Relaxed structures: Cmce Ba2PdF6(100) on P4/nmm PrOCl(001)

2 cells of Ba2PdF6(100) on 5 of PrOCl(001), with [011] along [120]; the film is strained by +4.8% and +4.7% in the plane and −5.0% along its normal. The learned potential PET-MAD placed the film on the substrate, for up to three pairs of terminations. DFT then relaxed up to 6 Å on each side of the interface, with the rest of the substrate held and the rest of the film rigid, and the same atoms of each slab alone.

The interface (24 Ba, 30 Cl, 72 F, 30 O, 12 Pd and 30 Pr atoms), relaxed in r2SCAN+rVV10:
198
Lattice="4.0679 8.1358 0 -8.1358 4.0679 0 0 0 57.6" pbc="T T F"
Cl -6.102 4.07 6.797
Cl -2.034 4.07 6.797
Cl 2.034 4.07 6.797
Cl -2.034 8.137 6.797
Cl 2.034 8.137 6.797
Pr -4.064 2.033 8.22
Pr 0.004 2.033 8.22
Pr -4.064 6.101 8.22
Pr 0.004 6.101 8.22
Pr -4.064 10.168 8.22
O -2.03 2.034 9.447
O -6.097 6.102 9.447
O -2.029 6.102 9.447
O 2.038 6.102 9.447
O -2.03 10.17 9.447
O -8.13 4.069 9.45
O -4.062 4.069 9.45
O 0.006 4.069 9.45
O -4.062 8.137 9.45
O 0.006 8.137 9.45
Pr -6.101 4.069 10.671
Pr -2.033 4.069 10.671
Pr 2.035 4.069 10.671
Pr -2.033 8.137 10.671
Pr 2.035 8.137 10.671
Cl -4.068 2.034 12.044
Cl 0 2.034 12.044
Cl -4.068 6.102 12.044
Cl 0 6.102 12.044
Cl -4.068 10.17 12.044
Cl -6.102 4.068 13.792
Cl -2.034 4.068 13.792
Cl 2.034 4.068 13.792
Cl -2.034 8.136 13.792
Cl 2.034 8.136 13.792
Pr -4.068 2.034 15.121
Pr 0 2.034 15.121
Pr -4.068 6.102 15.121
Pr 0 6.102 15.121
Pr -4.068 10.17 15.121
O 0 0 16.32
O -2.034 2.034 16.32
O -4.068 4.068 16.32
O 0 4.068 16.32
O -6.102 6.102 16.32
O -2.034 6.102 16.32
O 2.034 6.102 16.32
O -4.068 8.136 16.32
O 0 8.136 16.32
O -2.034 10.17 16.32
Pr -6.102 4.068 17.519
Pr -2.034 4.068 17.519
Pr 2.034 4.068 17.519
Pr -2.034 8.136 17.519
Pr 2.034 8.136 17.519
Cl -4.068 2.034 18.848
Cl 0 2.034 18.848
Cl -4.068 6.102 18.848
Cl 0 6.102 18.848
Cl -4.068 10.17 18.848
Cl -6.102 4.068 20.596
Cl -2.034 4.068 20.596
Cl 2.034 4.068 20.596
Cl -2.034 8.136 20.596
Cl 2.034 8.136 20.596
Pr 0.039 2.03 21.917
Pr -4.104 6.103 21.917
Pr 0.004 6.138 21.917
Pr -0.001 10.131 21.917
Pr -4.067 10.168 21.988
O -2.015 2.015 23.085
O -4.084 4.048 23.085
O -8.111 4.108 23.137
O 0.018 4.085 23.086
O -2.051 6.118 23.086
O 1.994 6.124 23.137
O -4.091 8.093 23.138
O -1.991 10.144 23.137
O -6.101 6.101 23.235
O 0.001 8.134 23.235
Pr -2.033 4.066 24.174
Pr -6.076 4.031 24.373
Pr 2.01 4.102 24.374
Pr -2.068 8.109 24.373
Pr 2.071 8.159 24.373
Cl -4.067 10.168 25.251
Cl -3.759 2.254 25.925
Cl -0.22 2.336 25.924
Cl -3.84 5.792 25.926
Cl -0.304 5.873 25.925
F -6.449 4.005 26.755
F 2.093 7.78 26.755
F -5.744 8.19 26.758
F -2.091 8.485 26.757
Ba -2.03 4.057 28.1
Ba -4.063 10.157 28.096
Ba -6.097 6.094 28.165
Ba 0.004 8.129 28.165
F -2.283 1.734 29.28
F 0.294 3.803 29.278
F -4.354 4.315 29.276
F -7.904 4.45 29.346
F 1.641 6.319 29.347
F -1.774 6.381 29.273
F -1.634 9.935 29.35
F -4.289 7.731 29.355
Pd -1.053 1.04 30.679
Pd -5.042 3.087 30.68
Pd 0.989 5.031 30.679
Pd -2.997 7.071 30.68
F -2.335 1.671 32.042
F 0.366 3.742 32.039
F -4.413 4.374 32.038
F -1.707 6.436 32.034
F 0.162 0.395 32.097
F 1.631 6.245 32.097
F -4.203 7.713 32.105
F -1.61 10.006 32.1
Ba -2.024 4.055 33.294
Ba -6.093 6.09 33.297
Ba 0.009 8.124 33.297
Ba -4.058 10.157 33.294
F -3.109 2.003 34.738
F -0.059 3.019 34.738
F -7.045 4.079 34.742
F -3.996 5.097 34.739
F -0.944 6.113 34.742
F 2.106 7.131 34.739
F -5.143 8.105 34.738
F -2.093 9.121 34.738
Ba -1.008 1.007 36.182
Ba -5.075 3.044 36.185
Ba 1.027 5.078 36.185
Ba -3.042 7.109 36.182
F 0.78 2.657 37.401
F -2.647 2.789 37.401
F -1.395 5.334 37.415
F -4.815 5.461 37.416
F 1.286 7.495 37.416
F -1.253 8.759 37.401
F -4.681 8.891 37.401
F -3.429 11.436 37.415
Pd -2.023 4.055 38.786
Pd -6.092 6.096 38.789
Pd 0.009 8.13 38.789
Pd -4.057 10.157 38.786
F 0.764 2.657 40.162
F -2.655 2.778 40.16
F -1.4 5.324 40.174
F -4.832 5.456 40.174
F 1.27 7.49 40.174
F -1.27 8.759 40.162
F -4.689 8.88 40.16
F -3.434 11.426 40.174
Ba -1.008 1.005 41.393
Ba -5.075 3.038 41.39
Ba 1.027 5.072 41.39
Ba -3.042 7.107 41.393
F -3.11 2.002 42.834
F -0.058 3.02 42.834
F -7.047 4.08 42.836
F -3.995 5.096 42.839
F -0.945 6.114 42.836
F 2.107 7.13 42.839
F -5.144 8.104 42.834
F -2.092 9.122 42.834
Ba -2.024 4.061 44.282
Ba -6.092 6.092 44.278
Ba 0.01 8.126 44.278
Ba -4.058 10.163 44.282
F -2.27 1.64 45.497
F 0.404 3.806 45.497
F -4.446 4.317 45.511
F -7.866 4.444 45.512
F 1.656 6.351 45.511
F -1.764 6.478 45.512
F -4.304 7.742 45.497
F -1.63 9.908 45.497
Pd -1.011 1.007 46.867
Pd -5.069 3.035 46.899
Pd 1.032 5.069 46.899
Pd -3.045 7.109 46.867
F -2.288 1.635 48.219
F -7.899 4.441 48.246
F -1.797 6.475 48.246
F -4.322 7.737 48.219
F 0.38 3.755 48.269
F -4.417 4.339 48.278
F 1.685 6.373 48.278
F -1.654 9.857 48.269
Ba -2.02 4.044 49.521
Ba -6.087 6.081 49.522
Ba 0.015 8.115 49.522
Ba -4.054 10.146 49.521
F -3.235 2.11 50.649
F -6.877 3.931 50.64
F -0.775 5.965 50.64
F -5.269 8.212 50.649

The strained slab of Cmce Ba2PdF6(100) alone (24 Ba, 72 F and 12 Pd atoms), relaxed in r2SCAN+rVV10:
108
Lattice="4.0679 8.1358 0 -8.1358 4.0679 0 0 0 38.4" pbc="T T F"
F -2.739 1.855 7.435
F -4.779 7.949 7.428
F -6.591 3.774 7.478
F -0.483 5.809 7.484
Ba -1.852 3.952 8.522
Ba -5.926 5.983 8.517
Ba 0.182 8.021 8.523
Ba -3.888 10.047 8.515
F -0.005 0.476 9.519
F -2.033 6.587 9.52
F 0.535 3.67 9.612
F -4.264 4.25 9.602
F 1.84 6.28 9.603
F -1.501 9.776 9.609
F -2.451 1.701 10.181
F -4.481 7.81 10.174
Pd -4.988 2.985 10.97
Pd 1.114 5.017 10.972
Pd -0.933 0.952 11.182
Pd -2.968 7.059 11.18
F -7.555 4.27 12.224
F -1.458 6.306 12.226
F 0.43 3.802 12.365
F -4.426 4.268 12.358
F 1.675 6.302 12.358
F -1.602 9.904 12.363
F -1.871 1.434 12.845
F -3.913 7.539 12.84
Ba -2.023 4.049 13.645
Ba -6.092 6.084 13.648
Ba 0.01 8.118 13.648
Ba -4.056 10.151 13.645
F -3.107 1.997 15.089
F -0.057 3.013 15.089
F -7.044 4.073 15.093
F -3.995 5.09 15.09
F -0.942 6.107 15.093
F 2.107 7.124 15.09
F -5.141 8.099 15.089
F -2.091 9.115 15.089
Ba -1.006 1.001 16.533
Ba -5.074 3.038 16.536
Ba 1.028 5.072 16.536
Ba -3.04 7.103 16.533
F 0.782 2.651 17.752
F -2.646 2.783 17.752
F -1.394 5.328 17.766
F -4.814 5.455 17.767
F 1.288 7.489 17.767
F -1.252 8.753 17.752
F -4.68 8.885 17.752
F -3.428 11.43 17.766
Pd -2.021 4.049 19.137
Pd -6.091 6.09 19.14
Pd 0.011 8.124 19.14
Pd -4.055 10.151 19.137
F 0.765 2.651 20.513
F -2.654 2.772 20.511
F -1.399 5.318 20.525
F -4.831 5.45 20.525
F 1.271 7.484 20.525
F -1.269 8.753 20.513
F -4.688 8.874 20.511
F -3.433 11.42 20.525
Ba -1.007 0.999 21.744
Ba -5.074 3.032 21.741
Ba 1.028 5.066 21.741
Ba -3.041 7.101 21.744
F -3.108 1.996 23.185
F -0.057 3.014 23.185
F -7.046 4.074 23.186
F -3.993 5.09 23.189
F -0.944 6.107 23.186
F 2.108 7.124 23.189
F -5.142 8.098 23.185
F -2.091 9.116 23.185
Ba -2.023 4.055 24.633
Ba -6.091 6.086 24.629
Ba 0.011 8.12 24.629
Ba -4.057 10.157 24.633
F -2.269 1.634 25.848
F 0.405 3.8 25.848
F -4.303 7.736 25.848
F -1.629 9.902 25.848
F -4.445 4.311 25.862
F -7.865 4.438 25.863
F 1.657 6.345 25.862
F -1.763 6.472 25.863
Pd -1.009 1.001 27.218
Pd -3.043 7.102 27.218
Pd -5.068 3.029 27.25
Pd 1.034 5.063 27.25
F -2.286 1.629 28.57
F 0.381 3.749 28.62
F -4.416 4.333 28.629
F -7.898 4.435 28.597
F 1.686 6.367 28.629
F -1.796 6.469 28.597
F -4.32 7.731 28.57
F -1.653 9.851 28.62
Ba -2.019 4.038 29.872
Ba -6.085 6.075 29.873
Ba 0.017 8.109 29.873
Ba -4.053 10.14 29.872
F -3.234 2.104 31
F -6.875 3.925 30.991
F -0.774 5.959 30.991
F -5.268 8.206 31
